Relaxed structures from a DFT study of the aqueous cleavage of the Si-O bond of SiF3-OSi(OH)3 (a cluster model of SiO2) by HF with HCl; 3 further explicit waters, its parts already together

They can include metastable forms and fragments. Learned potentials proposed many of the starting structures.

The reactants' complex (1 Cl, 4 F, 11 H, 7 O and 2 Si atoms, singlet), relaxed in B3LYP-D4 in a continuum of water:
25
pbc="F F F"
O -3.094 -1.831 -0.123
Si -1.637 -1.147 -0.324
O -0.573 -1.932 0.651
O -1.248 -1.138 -1.887
O -1.605 0.379 0.284
Si -2.021 1.459 1.363
F -3.592 1.46 1.589
F -1.642 2.923 0.902
F -1.379 1.196 2.785
F 1.084 1.794 1.216
Cl 1.467 -0.096 -2.797
O 1.614 -0.693 1.472
O 3.205 -1.119 -0.427
O 1.04 2.395 -1.073
H -3.805 -1.672 -0.762
H -0.423 -2.884 0.536
H -0.365 -0.793 -2.192
H 1.402 0.29 1.412
H 1.163 1.59 -1.649
H 2.3 -0.898 0.702
H 0.773 -1.186 1.232
H 3.409 -2.061 -0.542
H 2.699 -0.854 -1.236
H 0.168 2.756 -1.304
H 1.058 2.063 0.173

The products' complex (1 Cl, 4 F, 11 H, 7 O and 2 Si atoms, singlet), relaxed in B3LYP-D4 in a continuum of water:
25
pbc="F F F"
O 1.481 0.035 -1.698
Si 0.322 1.077 -2.27
O 0.892 1.943 -3.529
O -0.935 0.287 -2.944
O -0.142 1.989 -1.016
Si -2.449 -0.215 0.852
F -3.756 -0.15 -0.154
F -3.112 -1.332 1.808
F -2.555 1.359 1.195
F -1.484 -0.792 -0.317
Cl 1.011 2.054 1.899
O 0.718 -2.233 1.797
O -0.997 -0.225 1.998
O 2.247 -0.413 0.72
H 1.949 -0.533 -2.331
H 1.64 2.542 -3.385
H -1.454 -0.28 -2.351
H 1.938 0.425 1.197
H 1.058 -2.643 2.61
H 0.452 -2.967 1.216
H 0.304 2.016 -0.139
H -0.413 -1.042 1.987
H -0.384 0.569 1.994
H 1.959 -0.29 -0.252
H 1.712 -1.182 1.112

An intermediate (1 Cl, 4 F, 11 H, 7 O and 2 Si atoms, singlet), relaxed in B3LYP-D4 in a continuum of water:
25
pbc="F F F"
O 0.076 3.583 0.971
Si 0.31 1.975 0.916
O 0.789 1.552 2.404
O 1.546 1.567 -0.121
O -1.015 1.143 0.481
Si -1.948 0.861 -0.844
F -1.384 -0.092 -2.057
F -3.47 1.42 -0.939
F -1.375 2.22 -1.657
F -2.572 -0.566 -0.095
Cl 1.149 -1.547 2.654
O 0.468 -2.138 -1.52
O -0.923 -2.41 0.648
O 2.279 -0.934 -0.099
H -0.403 4.02 0.25
H 0.901 0.592 2.595
H 1.53 1.911 -1.03
H -1.607 -1.693 0.481
H 2.064 0.059 -0.166
H 0.688 -2.853 -2.141
H -0.09 -1.497 -2.004
H -0.292 -2.097 1.378
H -0.374 -2.452 -0.21
H 1.641 -1.417 -0.729
H 2.012 -1.207 0.835

An intermediate (1 Cl, 4 F, 11 H, 7 O and 2 Si atoms, singlet), relaxed in B3LYP-D4 in a continuum of water:
25
pbc="F F F"
O 1.277 -0.359 -1.805
Si -0.061 0.549 -2.088
O 0.454 1.876 -2.862
O -1.231 -0.224 -2.89
O -0.64 0.924 -0.567
Si -1.991 -0.058 0.55
F -2.452 1.453 1.039
F -3.055 -0.869 1.513
F -2.982 -0.022 -0.798
F -1.225 -1.434 0.012
Cl 1.106 2.395 1.377
O 1.156 -1.863 2.059
O -0.737 0.008 1.918
O 2.447 -0.214 0.544
H 1.889 -0.575 -2.528
H -0.189 2.485 -3.259
H -2.063 -0.391 -2.407
H 2.119 0.683 0.867
H 0.972 -2.734 1.668
H 1.535 -2.037 2.937
H -0.102 1.581 -0.027
H -0.101 -0.76 1.993
H -0.191 0.836 1.991
H 2.057 -0.333 -0.382
H 2.01 -0.916 1.146

An intermediate (1 Cl, 4 F, 11 H, 7 O and 2 Si atoms, singlet), relaxed in B3LYP-D4 in a continuum of water:
25
pbc="F F F"
O -0.545 -2.296 -0.32
Si 0.708 -1.443 -0.979
O 2.161 -1.933 -0.42
O 0.571 -1.613 -2.592
O 0.544 0.062 -0.393
Si -0.452 1.441 -0.8
F 0.483 2.495 0.105
F -1.445 1.208 0.595
F -1.572 0.571 -1.687
F 0.406 1.815 -2.188
Cl 0.405 -1.033 3.829
O -1.658 -1.096 1.691
O -1.585 2.986 -1.156
O 1.789 0.543 1.776
H -0.697 -3.228 -0.542
H 2.501 -2.808 -0.663
H 1.296 -1.321 -3.165
H 1.657 1.496 1.944
H -0.981 -1.106 2.456
H -1.284 -1.683 0.949
H -1.653 -0.162 1.313
H -1.126 3.842 -1.213
H -2.144 2.912 -1.95
H 1.316 0.018 2.528
H 1.306 0.331 0.882
